Relaxed structures from a DFT study of Ta(NMe2)5 adsorbed on a free sheet of graphene

They can include metastable forms and reference structures, such as a clean host or a free molecule. Learned potentials proposed many of the starting structures, and made any amorphous part.

A slab (C60H30N5Ta), relaxed in r2SCAN+rVV10 with the first atom held:
96
Lattice="12.2736 0 0 -6.1368 10.6293 0 0 0 24" pbc="T T F"
C 0 0 5.001
C 2.454 0 5.027
C 4.909 0 5.049
C 7.364 0 5.036
C 9.819 0 5.005
C 0 1.417 4.995
C 2.454 1.417 5.022
C 4.909 1.417 5.047
C 7.364 1.417 5.039
C 9.819 1.417 5.009
C -1.228 2.125 5.004
C 1.227 2.126 5.004
C 3.681 2.126 5.037
C 6.136 2.126 5.048
C 8.591 2.126 5.029
C -1.228 3.542 5.023
C 1.227 3.543 5.017
C 3.682 3.543 5.035
C 6.136 3.543 5.047
C 8.591 3.543 5.041
C -2.455 4.252 5.04
C -0.001 4.251 5.026
C 2.454 4.252 5.028
C 4.909 4.252 5.04
C 7.364 4.252 5.047
C -2.455 5.669 5.049
C 0 5.669 5.039
C 2.454 5.669 5.026
C 4.909 5.669 5.028
C 7.364 5.669 5.044
C -3.683 6.378 5.047
C -1.228 6.377 5.048
C 1.227 6.377 5.033
C 3.681 6.378 5.016
C 6.136 6.378 5.028
C -3.683 7.795 5.041
C 1.227 7.795 5.033
C 3.682 7.795 4.999
C 6.136 7.795 5.01
C -4.91 8.504 5.019
C -2.456 8.503 5.049
C -0.001 8.503 5.046
C 2.454 8.503 5.015
C 4.909 8.504 4.993
C -4.91 9.921 5.013
C -2.455 9.921 5.044
C 0 9.921 5.046
C 2.454 9.92 5.018
C 4.909 9.92 4.998
C -1.228 7.795 5.052
H -0.026 2.595 7.57
H 4.779 7.484 7.59
H 8.634 0.682 7.664
H 1.01 1.174 7.801
H 3.733 8.907 7.751
H -3.918 9.408 7.761
H 9.993 1.755 8.044
H 6.978 8.345 8.105
C 0.574 2.038 8.307
C 4.145 8.051 8.289
C 9.161 1.203 8.479
H 1.392 2.709 8.615
H 3.313 7.383 8.567
C -4.474 8.896 8.562
H 8.446 1.923 8.905
H -3.777 8.174 9.016
H 1.851 9.585 9.133
H 2.827 0.51 9.243
N -0.227 1.624 9.432
H -1.422 3.382 9.394
N 4.891 8.482 9.444
N 9.628 0.264 9.475
H 6.102 6.735 9.487
N -4.969 9.843 9.538
C 2.275 0.004 10.05
C 2.37 10.102 9.954
Ta 5.391 10.372 10.002
C -0.814 2.777 10.085
C 5.452 7.342 10.138
H 7.765 0.12 10.446
H -0.029 3.437 10.485
H 4.653 6.679 10.503
H -3.142 9.988 10.575
H 1.924 0.765 10.747
H 2.698 9.35 10.673
H 10.817 2.476 10.914
H 6.047 7.655 10.997
N 5.357 10.386 11.985
H 9.644 0.744 12.146
H -5.075 9.401 12.225
C 10.428 0.337 12.783
C 6.396 9.823 12.828
H 10.811 1.147 13.42
H 3.841 10.212 13.444
H 5.992 9.027 13.47
H -5.446 10.59 13.487

A slab (C60H30N5Ta), relaxed in r2SCAN+rVV10 with the first atom held:
96
Lattice="12.2736 0 0 -6.1368 10.6293 0 0 0 24" pbc="T T F"
C 0 0 5.001
C 2.455 0 5.011
C 4.909 0 5.008
C 7.364 0 5.001
C 9.819 0 5
C 0 1.417 5.008
C 2.455 1.417 5.003
C 4.91 1.417 4.991
C 7.364 1.417 4.991
C 9.819 1.417 5.006
C -1.228 2.126 5.011
C 1.227 2.126 5.005
C 3.682 2.126 4.991
C 6.137 2.126 4.976
C 8.591 2.126 4.998
C -1.227 3.543 5.014
C 1.228 3.543 4.999
C 3.682 3.543 4.977
C 6.137 3.543 4.966
C 8.591 3.543 4.996
C -2.455 4.252 5.011
C 0 4.252 5.01
C 2.455 4.252 4.98
C 4.909 4.251 4.968
C 7.363 4.252 4.978
C -2.455 5.669 5.014
C 0 5.669 5.01
C 2.455 5.669 4.974
C 4.909 5.669 4.966
C 7.364 5.669 4.983
C -3.683 6.377 5.005
C -1.228 6.377 5.018
C 1.227 6.377 4.994
C 3.682 6.377 4.962
C 6.136 6.377 4.975
C -3.682 7.795 5.011
C -1.227 7.795 5.019
C 1.227 7.795 4.997
C 3.682 7.794 4.97
C 6.136 7.795 4.985
C -4.91 8.503 5.002
C -2.455 8.503 5.019
C 0 8.503 5.012
C 2.455 8.503 4.987
C 4.909 8.503 4.982
C -4.909 9.921 5.006
C -2.455 9.921 5.015
C 0 9.92 5.008
C 2.455 9.92 4.997
C 4.909 9.921 4.995
H 7.1 3.013 7.584
H 2.603 6.914 7.556
H 5.35 2.769 7.746
H 2.587 2.865 7.654
H 7.12 7.055 7.666
H 4.35 7.162 7.739
H 2.308 4.572 8.044
H 7.388 5.349 8.067
C 6.298 2.736 8.287
C 3.397 7.193 8.268
C 2.405 3.577 8.474
C 7.289 6.346 8.492
H 6.491 1.693 8.585
H 3.198 8.236 8.563
H 1.443 3.294 8.927
H 8.247 6.628 8.955
H 3.829 1.468 9.082
H 5.865 8.462 9.074
N 3.48 3.534 9.443
N 6.265 3.618 9.426
H 1.304 6.082 9.444
N 3.417 6.312 9.409
N 6.202 6.396 9.447
H 8.378 3.847 9.486
C 3.647 2.168 9.912
C 6.033 7.765 9.908
Ta 4.839 4.966 9.958
C 7.528 3.58 10.134
C 2.146 6.35 10.102
H 2.736 1.827 10.424
H 6.939 8.105 10.432
H 7.725 2.569 10.523
H 1.944 7.361 10.488
H 4.482 2.091 10.608
H 5.189 7.847 10.593
H 2.137 5.659 10.947
H 7.528 4.271 10.979
N 4.829 4.971 11.94
H 3.142 3.732 12.136
H 6.515 6.21 12.144
C 3.859 4.266 12.757
C 5.791 5.682 12.762
H 4.354 3.537 13.415
H 3.305 4.965 13.399
H 6.337 4.987 13.416
H 5.289 6.416 13.409

A slab (C60H30N5Ta), relaxed in r2SCAN+rVV10 with the first atom held:
96
Lattice="12.2736 0 0 -6.1368 10.6293 0 0 0 24" pbc="T T F"
C 0 0 5.001
C 2.454 0 4.978
C 4.909 0.001 4.988
C 7.363 0.001 5.007
C 9.818 0.001 5.021
C 0 1.417 5.005
C 2.454 1.417 4.984
C 4.909 1.418 4.981
C 7.364 1.418 5.001
C 9.819 1.418 5.02
C -1.228 2.126 5.019
C 1.227 2.126 4.993
C 3.682 2.126 4.984
C 6.136 2.127 4.983
C 8.591 2.126 5.013
C -1.227 3.543 5.022
C 1.227 3.543 5.003
C 3.682 3.544 4.988
C 6.137 3.544 4.983
C 8.591 3.543 5.011
C -2.455 4.252 5.019
C 0 4.252 5.018
C 2.454 4.252 5.002
C 4.909 4.252 4.985
C 7.364 4.252 4.998
C -2.455 5.669 5.015
C 0 5.669 5.022
C 2.454 5.669 5.014
C 4.909 5.669 4.999
C 7.364 5.669 4.999
C -3.683 6.378 5.002
C -1.228 6.378 5.018
C 1.227 6.378 5.022
C 3.682 6.378 5.012
C 6.136 6.378 4.999
C -3.683 7.795 4.989
C -1.228 7.795 5.009
C 1.227 7.796 5.021
C 3.682 7.795 5.019
C 6.136 7.795 4.998
C -4.91 8.504 4.984
C -2.455 8.504 4.993
C -0.001 8.504 5.01
C 2.454 8.504 5.023
C 4.909 8.504 5.011
C -4.91 9.921 4.981
C -2.455 9.921 4.986
C -0.001 9.921 4.999
C 2.454 9.921 5.02
C 4.909 9.921 5.014
H -3.791 8.924 7.528
H 4.98 3.333 7.552
H 1.035 2.478 7.74
H 5.682 1.73 7.829
H 0.152 9.785 7.789
H -4.502 10.527 7.794
H 2.646 3.142 8.067
H -1.465 9.12 8.081
C 5.46 2.686 8.304
C -4.286 9.57 8.271
C 1.709 2.838 8.533
H -5.243 9.083 8.52
H 6.412 3.172 8.571
C -0.538 9.422 8.567
H 1.229 3.728 8.968
H -0.068 8.529 9.01
H 0.014 0.954 9.199
H 7.278 0.68 9.279
H 3.883 4.497 9.416
H -2.73 7.761 9.416
N -3.463 9.757 9.44
N 1.932 1.811 9.527
N 4.615 2.5 9.457
N -0.782 10.446 9.559
Ta 3.639 0.814 10.031
C 0.651 1.327 10.015
C 6.625 0.298 10.078
C 4.345 3.768 10.102
C -3.206 8.49 10.092
H -4.146 8.037 10.442
H 0.097 2.14 10.508
H 5.278 4.22 10.471
H 1.033 10.112 10.576
H 0.784 0.519 10.736
H 6.475 1.101 10.802
H 3.672 3.642 10.952
H -2.551 8.617 10.955
N 3.619 0.815 12.013
H 2.101 2.258 12.2
H -1.006 9.999 12.23
C 2.747 1.643 12.826
C -1.666 10.61 12.843
H 5.091 0.595 13.51
H 2.11 1.024 13.474
H 3.331 2.307 13.478
H -2.268 9.942 13.476
